Relaxed structures from a DFT study of Mg on Ga's site at the threading screw (c-type) dislocation in GaN (P63mc)

They can include metastable forms and reference structures, such as a clean host or a free molecule. Learned potentials proposed many of the starting structures, and made any amorphous part.

The defect in the dipole's cell (Ga335MgN336, charge -1), relaxed in r2SCAN:
672
Lattice="17.5781 -19.2567 2.5678 20.6375 19.2567 -2.5087 0 0 10.3674" pbc="T T T"
N 15.387 13.301 -1.397
N 16.97 10.533 -1.34
N 23.315 10.563 -1.303
N 24.899 13.328 -1.29
N 20.141 10.553 -1.242
N 18.551 13.314 -1.189
N 21.725 13.324 -1.158
N 23.297 16.093 -0.987
Ga 13.751 8.706 -0.919
Ga 26.523 8.726 -0.889
N 20.125 16.085 -0.941
Ga 15.348 11.462 -0.807
Ga 15.344 5.953 -0.658
Ga 24.923 5.986 -0.679
Ga 16.942 8.707 -0.684
Ga 23.329 8.728 -0.667
Ga 24.926 11.475 -0.731
Ga 20.135 8.72 -0.598
Ga 18.535 11.464 -0.619
Ga 21.731 11.471 -0.596
Ga 16.934 14.219 -0.579
Ga 18.541 5.965 -0.508
Ga 21.733 5.979 -0.512
Ga 20.126 14.214 -0.457
Ga 23.321 14.221 -0.507
Ga 16.953 3.215 -0.326
Ga 20.144 3.226 -0.277
Ga 23.326 3.243 -0.344
N 4.249 3.24 -0.248
Ga 18.517 16.957 -0.236
Ga 21.705 16.965 -0.22
Ga 12.198 0.463 0.022
Ga 15.385 0.469 -0.007
Ga 18.569 0.471 0.006
Ga 21.741 0.482 0.014
Ga 24.887 0.512 -0.01
N 32.809 3.211 0.003
N 7.495 3.229 0.061
N 9.264 0.388 0.236
Ga 2.632 2.287 0.234
Ga 23.387 -2.264 0.383
Ga 5.827 2.286 0.356
Ga 34.46 2.26 0.386
N 28.262 -3.173 0.489
Ga 13.825 -2.283 0.483
N 9.051 5.949 0.504
N 31.229 5.963 0.472
Ga 26.578 -2.244 0.616
Ga 31.252 2.215 0.63
N 29.583 3.202 0.634
N 10.619 8.702 0.696
N 29.657 8.729 0.734
Ga 24.984 -5.017 0.782
N 8.95 -3.147 0.778
N 10.739 3.214 0.81
Ga 32.868 5.007 0.849
N 7.432 -5.927 0.92
Ga 12.244 -5.024 0.909
Ga 10.635 -2.244 0.939
Ga 9.05 2.386 0.875
Ga 7.393 5.032 0.875
N 28.067 5.961 0.926
N 12.221 5.945 0.973
N 13.793 8.698 1.038
Ga 10.651 -7.773 1.141
Ga 26.57 -7.78 1.08
N 26.487 8.73 1.067
N 15.395 11.439 1.147
Ga 28.162 -4.997 1.181
N 31.426 -3.142 1.225
Ga 8.986 7.78 1.151
N 24.902 11.495 1.224
N 5.816 -3.165 1.318
N 26.494 3.174 1.333
Ga 29.714 5.008 1.306
N 15.372 5.921 1.299
N 24.903 5.956 1.276
N 16.966 8.687 1.27
N 23.315 8.721 1.287
N 18.555 11.467 1.335
Ga 29.745 -7.778 1.44
Ga 9.064 -4.986 1.364
N 13.8 3.138 1.44
Ga 10.583 5.026 1.392
N 18.552 5.933 1.447
N 21.73 5.949 1.443
N 20.139 8.708 1.356
N 21.727 11.481 1.358
N 16.982 14.232 1.377
N 23.311 14.252 1.448
Ga 7.479 -7.773 1.498
N 34.535 -3.162 1.526
Ga 12.165 7.79 1.536
Ga 28.116 7.796 1.542
N 20.141 14.238 1.496
Ga 29.782 -2.211 1.552
N 16.971 3.166 1.632
N 23.331 3.184 1.613
Ga 13.758 10.543 1.644
Ga 31.343 -5.004 1.679
N 7.163 -0.372 1.666
N 28.257 0.353 1.713
N 20.153 3.18 1.679
Ga 26.523 10.563 1.716
N 18.553 16.998 1.718
N 21.717 17.003 1.735
Ga 5.877 -5.032 1.786
N 4.165 -0.391 1.809
Ga 28.129 2.288 1.829
Ga 26.531 5.052 1.81
Ga 15.347 7.786 1.838
Ga 24.931 7.809 1.846
Ga 15.373 13.26 1.835
Ga 7.397 -2.253 1.892
N 1.025 -0.409 1.858
N 32.886 -0.361 1.87
N 36.071 -0.408 1.926
N 15.413 0.395 1.95
Ga 13.751 5.03 1.869
Ga 16.95 10.531 1.89
Ga 23.333 10.56 1.927
Ga 24.929 13.317 1.938
N 29.551 -0.282 2.049
N 12.251 0.291 1.977
N 18.588 0.419 1.962
N 21.774 0.426 1.972
N 24.977 0.414 1.954
Ga 18.544 7.793 1.997
Ga 21.737 7.806 2.001
Ga 20.138 10.55 1.988
Ga 18.538 13.293 2.041
Ga 12.229 2.221 2.056
Ga 16.949 5.044 2.098
Ga 23.338 5.059 2.082
Ga 21.732 13.303 2.071
Ga 4.249 -2.28 2.191
Ga 32.905 -2.288 2.163
N 2.62 2.351 2.191
Ga 20.145 5.052 2.162
Ga 23.321 16.057 2.24
N 15.401 -16.023 2.308
N 18.612 -16.022 2.254
N 17.015 -2.336 2.279
N 20.206 -2.325 2.262
N 23.408 -2.322 2.341
Ga 8.806 0.344 2.311
Ga 15.38 2.29 2.318
Ga 24.942 2.312 2.279
N 34.447 2.349 2.346
N 5.805 2.379 2.305
Ga 20.125 16.044 2.286
N 13.836 -2.361 2.435
Ga 18.564 2.301 2.397
Ga 21.753 2.309 2.395
N 17.002 -13.288 2.504
N 20.212 -13.284 2.512
N 18.612 -5.071 2.485
N 21.81 -5.063 2.534
N 18.608 -10.549 2.607
N 17.009 -7.813 2.631
N 20.211 -7.807 2.617
N 15.418 -5.08 2.585
N 26.641 -2.341 2.594
Ga 2.599 0.461 2.593
Ga 5.716 0.473 2.587
N 31.229 2.428 2.629
N 13.788 -13.294 2.655
N 23.425 -13.29 2.693
N 15.402 -10.554 2.685
N 21.814 -10.546 2.685
N 25.008 -5.052 2.738
Ga 17.006 -0.452 2.701
Ga 20.184 -0.444 2.703
Ga 23.375 -0.432 2.729
Ga 26.586 -0.43 2.748
Ga 34.479 0.442 2.69
Ga 31.37 0.544 2.683
Ga 37.652 0.452 2.671
Ga 17.014 -16.975 2.804
N 13.812 -7.817 2.796
N 23.412 -7.802 2.756
Ga 13.846 -0.458 2.754
N 8.964 2.27 2.83
N 7.421 5.059 2.828
N 32.848 5.078 2.805
N 25.015 -10.552 2.917
N 12.199 -10.54 2.909
N 12.232 -5.091 2.861
N 10.68 -2.422 2.899
N 26.601 -7.8 3.036
Ga 18.616 -3.201 2.978
Ga 21.803 -3.189 3.014
Ga 4.201 3.212 2.978
Ga 15.416 -14.23 3.126
Ga 18.606 -14.223 3.061
Ga 21.793 -14.221 3.149
N 10.61 -7.773 3.098
N 28.202 -5.064 3.142
Ga 15.444 -3.21 3.067
Ga 10.717 -0.535 3.108
N 9.03 7.765 3.108
Ga 17.015 -11.473 3.238
Ga 20.201 -11.466 3.241
Ga 17.027 -5.962 3.204
Ga 20.209 -5.951 3.182
Ga 25.002 -3.167 3.186
Ga 32.871 3.193 3.223
Ga 15.429 -8.723 3.342
Ga 18.614 -8.713 3.257
Ga 21.798 -8.707 3.324
Ga 23.393 -5.941 3.31
N 9.011 -4.992 3.325
Ga 7.377 3.179 3.273
N 29.633 5.033 3.268
Ga 13.826 -11.476 3.387
Ga 23.385 -11.467 3.404
N 29.787 -7.801 3.398
Ga 13.853 -5.976 3.384
Ga 12.303 -3.241 3.365
N 10.627 4.971 3.354
Ga 24.977 -8.71 3.538
N 7.435 -7.756 3.456
N 29.92 -2.473 3.509
N 12.205 7.753 3.494
N 28.069 7.794 3.499
Ga 12.238 -8.709 3.57
Ga 26.562 -5.949 3.604
N 31.421 -5.091 3.636
N 13.793 10.53 3.6
Ga 10.65 -11.474 3.679
Ga 10.655 -5.936 3.727
N 5.847 -4.981 3.745
Ga 28.192 -3.235 3.71
Ga 8.979 5.926 3.728
Ga 31.289 5.94 3.697
N 26.49 10.563 3.671
N 27.952 2.26 3.783
N 13.796 4.986 3.826
N 26.46 5.046 3.765
N 15.378 7.764 3.794
N 24.896 7.804 3.801
N 16.97 10.533 3.843
N 15.395 13.297 3.778
Ga 9.064 -8.699 3.901
Ga 28.154 -8.71 3.867
N 7.43 -2.172 3.85
Ga 29.633 3.204 3.868
N 18.555 7.779 3.95
Ga 10.573 8.702 3.923
N 20.141 10.553 3.941
N 23.314 10.563 3.881
N 24.898 13.328 3.894
Ga 29.755 -5.965 4.029
Ga 9.08 -3.167 3.982
N 12.242 2.178 4.001
Ga 10.566 3.14 4.003
N 23.304 5.041 4.035
N 21.726 7.796 3.954
Ga 29.703 8.716 3.961
N 18.549 13.316 3.996
N 21.724 13.325 4.025
Ga 7.478 -5.933 4.147
N 32.996 -2.253 4.112
N 4.257 -2.233 4.147
Ga 29.73 -0.69 4.129
N 16.967 5.013 4.052
N 20.14 5.028 4.116
N 24.87 2.284 4.23
Ga 12.155 5.936 4.2
Ga 28.109 5.967 4.154
N 20.117 16.087 4.241
N 23.294 16.093 4.197
N 15.382 2.248 4.272
N 21.725 2.276 4.349
Ga 13.751 8.706 4.266
Ga 26.523 8.726 4.295
Ga 31.398 -3.302 4.398
N 18.557 2.266 4.352
Ga 15.349 11.462 4.384
Ga 5.896 -3.177 4.543
N 2.645 0.501 4.545
N 5.849 0.534 4.52
Ga 15.344 5.954 4.526
Ga 24.922 5.987 4.504
Ga 16.942 8.707 4.5
Ga 23.329 8.728 4.516
Ga 24.926 11.475 4.452
N 31.314 0.421 4.637
N 34.497 0.486 4.645
N 37.674 0.493 4.626
Ga 26.505 3.255 4.56
Ga 20.135 8.72 4.586
Ga 18.534 11.465 4.565
Ga 21.73 11.472 4.588
Ga 16.929 14.216 4.614
N 13.776 -0.508 4.71
N 16.976 -0.49 4.655
N 20.156 -0.482 4.657
N 23.31 -0.478 4.682
N 26.395 -0.481 4.708
Ga 13.743 3.202 4.662
Ga 18.541 5.966 4.675
Ga 21.732 5.979 4.672
Ga 20.124 14.215 4.727
Ga 23.32 14.222 4.677
N 17.007 -16.916 4.762
Ga 34.521 -3.223 4.753
Ga 23.324 3.244 4.839
N 18.597 -3.227 4.933
Ga 7.505 -0.404 4.905
Ga 28.003 0.512 4.915
N 4.248 3.239 4.936
Ga 16.953 3.215 4.858
Ga 20.143 3.226 4.907
N 18.605 -14.175 5.016
N 15.392 -3.232 5.024
N 21.799 -3.223 4.97
Ga 4.256 -0.45 5.043
Ga 18.508 16.957 4.955
Ga 21.7 16.964 4.964
N 15.406 -14.179 5.082
N 21.801 -14.167 5.103
N 20.21 -5.964 5.137
N 25.006 -3.22 5.144
Ga 1.054 -0.462 5.087
Ga 32.89 -0.506 5.088
N 10.465 -0.406 5.089
N 17.006 -11.443 5.192
N 20.208 -11.439 5.194
N 18.609 -8.704 5.211
N 17.004 -5.968 5.159
Ga 36.081 -0.475 5.153
Ga 12.197 0.464 5.206
Ga 15.384 0.469 5.177
Ga 18.567 0.472 5.19
Ga 21.737 0.483 5.198
Ga 24.879 0.514 5.175
N 7.494 3.228 5.245
N 32.806 3.208 5.186
N 13.804 -11.444 5.343
N 15.404 -8.706 5.296
N 21.813 -8.705 5.278
N 13.796 -5.964 5.341
N 23.415 -5.965 5.267
N 12.168 -3.207 5.329
N 23.41 -11.45 5.358
N 9.263 0.387 5.42
Ga 2.631 2.287 5.418
Ga 15.414 -16.061 5.534
Ga 18.6 -16.052 5.481
N 12.199 -8.703 5.527
N 25.014 -8.719 5.495
Ga 17.007 -2.283 5.508
Ga 20.193 -2.278 5.489
Ga 5.826 2.285 5.539
N 10.608 -11.465 5.636
N 26.614 -5.96 5.562
Ga 23.379 -2.264 5.566
Ga 34.455 2.255 5.569
Ga 17.01 -13.304 5.733
Ga 20.193 -13.297 5.741
N 10.592 -5.936 5.687
Ga 18.61 -5.035 5.715
N 28.23 -3.175 5.664
Ga 13.825 -2.283 5.667
N 9.05 5.946 5.687
N 31.229 5.962 5.656
Ga 18.607 -10.545 5.837
N 28.197 -8.73 5.824
Ga 20.204 -7.787 5.847
Ga 15.426 -5.039 5.815
Ga 21.797 -5.029 5.762
Ga 26.553 -2.242 5.8
Ga 31.249 2.219 5.822
N 29.58 3.203 5.817
Ga 13.83 -13.306 5.88
Ga 23.376 -13.302 5.919
Ga 15.422 -10.55 5.914
Ga 21.793 -10.543 5.914
N 9.021 -8.701 5.857
Ga 17.018 -7.793 5.861
N 10.614 8.695 5.879
N 29.657 8.728 5.918
Ga 13.832 -7.793 6.026
Ga 23.39 -7.785 5.984
N 29.786 -5.957 5.98
Ga 24.979 -5.018 5.966
N 8.949 -3.147 5.961
N 10.738 3.213 5.994
Ga 32.868 5.006 6.032
Ga 24.979 -10.553 6.145
Ga 12.238 -10.549 6.136
N 7.432 -5.927 6.104
Ga 12.243 -5.024 6.092
Ga 10.634 -2.244 6.123
Ga 9.049 2.385 6.058
Ga 7.392 5.03 6.058
N 28.066 5.962 6.109
N 12.221 5.943 6.156
N 13.793 8.693 6.221
Ga 10.65 -7.773 6.325
Ga 26.568 -7.782 6.263
N 31.386 -3.165 6.328
Ga 8.983 7.776 6.334
N 26.488 8.73 6.25
N 15.402 11.425 6.335
Ga 28.151 -5 6.37
N 24.902 11.495 6.408
Ga 9.063 -4.986 6.547
N 5.815 -3.165 6.502
N 26.489 3.179 6.516
Ga 29.714 5.009 6.49
N 15.372 5.919 6.483
N 24.902 5.957 6.459
N 16.968 8.682 6.454
N 20.14 8.707 6.54
N 23.315 8.722 6.47
N 18.557 11.465 6.519
N 21.729 11.48 6.541
Ga 29.74 -7.784 6.63
N 13.799 3.137 6.623
Ga 10.582 5.025 6.576
N 18.553 5.932 6.63
N 21.729 5.949 6.626
N 16.977 14.23 6.567
N 23.312 14.252 6.632
Ga 7.478 -7.773 6.682
N 34.52 -3.164 6.706
Ga 29.726 -2.206 6.707
Ga 12.163 7.789 6.719
Ga 28.116 7.797 6.726
N 20.142 14.236 6.68
N 7.163 -0.372 6.85
N 16.971 3.166 6.815
N 23.33 3.185 6.796
Ga 13.756 10.541 6.823
Ga 31.332 -5.039 6.872
N 28.249 0.369 6.893
N 20.152 3.179 6.863
Ga 26.524 10.563 6.899
N 18.571 16.997 6.905
N 21.723 17.003 6.917
Ga 5.876 -5.032 6.97
N 1.022 -0.408 7.042
N 4.164 -0.391 6.993
N 32.868 -0.355 7.05
Ga 28.123 2.297 7.016
Ga 26.529 5.055 6.995
Ga 15.347 7.785 7.022
Ga 24.931 7.81 7.03
Ga 15.351 13.261 7.007
Ga 7.396 -2.253 7.075
N 36.063 -0.408 7.112
N 15.412 0.395 7.133
N 18.587 0.419 7.146
N 24.975 0.417 7.138
Ga 13.751 5.029 7.052
Ga 16.953 10.526 7.074
Ga 23.334 10.56 7.111
Ga 24.929 13.317 7.122
N 29.559 -0.245 7.186
N 12.251 0.29 7.161
N 21.772 0.426 7.156
Ga 12.229 2.22 7.239
Ga 18.545 7.791 7.18
Ga 21.738 7.806 7.184
Ga 20.138 10.55 7.171
Ga 18.535 13.294 7.223
Ga 16.949 5.043 7.281
Ga 20.145 5.052 7.346
Ga 23.338 5.06 7.266
Ga 21.732 13.303 7.254
N 18.61 -16.023 7.437
Ga 4.248 -2.28 7.375
N 20.202 -2.325 7.446
Ga 32.897 -2.284 7.369
N 2.619 2.351 7.375
Ga 23.325 16.057 7.424
N 15.397 -16.029 7.492
N 17.014 -2.336 7.463
N 23.399 -2.322 7.524
Ga 8.805 0.344 7.495
Ga 15.38 2.289 7.502
Ga 24.94 2.314 7.463
N 34.444 2.346 7.528
N 5.804 2.379 7.489
Ga 20.133 16.043 7.47
N 13.836 -2.361 7.618
Ga 18.564 2.301 7.581
Ga 21.752 2.309 7.579
N 17 -13.29 7.688
N 20.211 -13.285 7.696
N 18.61 -5.071 7.669
N 21.806 -5.064 7.717
N 13.788 -13.295 7.838
N 18.607 -10.55 7.791
N 17.009 -7.814 7.815
N 20.21 -7.808 7.801
N 15.417 -5.081 7.769
N 26.612 -2.339 7.769
Ga 2.598 0.461 7.777
Ga 5.715 0.473 7.771
N 31.229 2.44 7.82
N 23.423 -13.291 7.877
N 15.401 -10.555 7.868
N 21.813 -10.548 7.869
N 23.409 -7.803 7.939
N 25.001 -5.054 7.922
Ga 13.845 -0.459 7.938
Ga 17.005 -0.452 7.884
Ga 20.183 -0.444 7.887
Ga 23.374 -0.432 7.912
Ga 26.585 -0.432 7.936
Ga 34.471 0.438 7.883
Ga 37.648 0.451 7.856
Ga 31.361 0.556 7.879
Ga 17.012 -16.976 7.989
N 13.811 -7.817 7.979
N 12.232 -5.091 8.045
N 8.963 2.269 8.014
N 7.421 5.059 8.012
N 32.849 5.081 7.988
N 25.012 -10.555 8.101
N 12.199 -10.54 8.093
N 10.68 -2.422 8.083
Ga 18.605 -14.224 8.245
N 26.594 -7.807 8.219
Ga 18.614 -3.201 8.162
Ga 21.799 -3.189 8.198
Ga 4.2 3.211 8.162
Ga 15.415 -14.232 8.31
Ga 21.792 -14.221 8.333
N 10.61 -7.773 8.282
N 28.186 -5.078 8.325
Ga 15.443 -3.21 8.251
Ga 10.717 -0.535 8.292
N 9.03 7.766 8.293
Ga 17.014 -11.474 8.422
Ga 20.2 -11.467 8.425
Ga 18.612 -8.714 8.441
Ga 17.026 -5.962 8.388
Ga 20.207 -5.952 8.366
Ga 24.991 -3.168 8.371
Ga 32.875 3.198 8.41
Ga 15.429 -8.724 8.526
Ga 21.796 -8.708 8.507
Ga 23.389 -5.943 8.494
N 9.012 -4.992 8.508
Ga 12.302 -3.241 8.549
Ga 7.376 3.179 8.457
N 10.627 4.971 8.538
N 29.633 5.036 8.451
Ga 13.825 -11.477 8.571
Ga 23.383 -11.469 8.587
N 7.435 -7.756 8.639
N 29.772 -7.821 8.584
Ga 13.853 -5.976 8.568
N 29.853 -2.486 8.597
Ga 24.972 -8.713 8.722
N 12.205 7.753 8.678
N 28.069 7.795 8.683
Ga 12.238 -8.709 8.754
Ga 26.555 -5.957 8.789
N 31.409 -5.166 8.773
N 13.793 10.529 8.781
Ga 10.65 -11.475 8.863
Ga 10.656 -5.936 8.911
N 5.847 -4.982 8.928
Ga 28.181 -3.244 8.884
N 26.461 5.045 8.95
Ga 8.979 5.927 8.912
Ga 31.29 5.941 8.881
N 26.49 10.563 8.855
N 7.431 -2.172 9.034
N 27.957 2.26 8.969
N 13.796 4.986 9.01
N 15.378 7.764 8.978
N 24.896 7.803 8.985
Ga 9.064 -8.699 9.084
Ga 28.145 -8.719 9.053
Ga 29.635 3.207 9.053
N 18.555 7.779 9.134
N 21.726 7.795 9.137
Ga 10.574 8.703 9.107
Ga 29.703 8.716 9.144
Ga 29.761 -5.973 9.204
Ga 9.08 -3.167 9.166
N 12.242 2.177 9.185
Ga 10.566 3.14 9.187
N 16.967 5.012 9.236
N 23.305 5.04 9.219
Ga 7.479 -5.933 9.331
N 4.26 -2.233 9.33
N 33.053 -2.207 9.283
Ga 29.719 -0.73 9.262
N 20.14 5.027 9.3
Ga 28.109 5.968 9.338
N 24.872 2.283 9.414
Ga 12.155 5.936 9.383
N 15.383 2.247 9.456
N 18.558 2.266 9.535
N 21.727 2.276 9.533
Mg 31.381 -3.306 9.579
Ga 5.898 -3.177 9.726
N 2.647 0.502 9.729
N 5.85 0.535 9.704
Ga 26.509 3.252 9.744
N 16.977 -0.49 9.839
N 20.158 -0.482 9.841
N 31.309 0.412 9.83
N 34.505 0.503 9.834
N 37.677 0.495 9.809
Ga 13.743 3.202 9.845
N 17.006 -16.916 9.945
Ga 34.516 -3.209 9.93
N 13.777 -0.508 9.894
N 23.315 -0.478 9.866
N 26.408 -0.479 9.897
N 18.599 -3.226 10.117
Ga 7.506 -0.404 10.088
Ga 28.029 0.499 10.097
N 18.604 -14.175 10.2
N 15.393 -3.232 10.208
N 21.805 -3.222 10.155
Ga 4.257 -0.45 10.226
N 15.405 -14.18 10.265
N 21.801 -14.167 10.286
N 17.005 -5.967 10.342
N 20.211 -5.964 10.321
N 25.019 -3.217 10.333
Ga 1.055 -0.462 10.27
Ga 32.9 -0.516 10.258
Ga 36.083 -0.474 10.333
N 10.465 -0.406 10.273
N 17.006 -11.443 10.376
N 20.208 -11.439 10.378
N 18.609 -8.704 10.394
N 13.805 -11.443 10.526
N 23.41 -11.45 10.542
N 15.405 -8.706 10.48
N 21.814 -8.705 10.462
N 13.797 -5.964 10.524
N 23.418 -5.964 10.451
N 12.168 -3.206 10.513
Ga 15.413 -16.063 10.718
Ga 18.599 -16.052 10.665
N 12.2 -8.703 10.71
N 25.015 -8.719 10.679
N 26.619 -5.959 10.749
Ga 17.008 -2.283 10.692
Ga 20.196 -2.278 10.673
N 10.608 -11.464 10.82
Ga 17.01 -13.304 10.917
Ga 20.193 -13.297 10.925
N 10.592 -5.936 10.87
Ga 18.611 -5.035 10.899
Ga 21.8 -5.028 10.946
Ga 18.607 -10.545 11.021
N 9.021 -8.701 11.041
N 28.197 -8.728 11.011
Ga 17.018 -7.792 11.045
Ga 20.205 -7.787 11.031
Ga 15.426 -5.039 10.999
Ga 13.831 -13.304 11.064
Ga 23.376 -13.302 11.103
Ga 15.423 -10.549 11.098
Ga 21.793 -10.543 11.098
Ga 13.833 -7.793 11.209
Ga 23.392 -7.785 11.168
N 29.8 -5.95 11.171
Ga 24.979 -10.552 11.329
Ga 12.238 -10.548 11.32
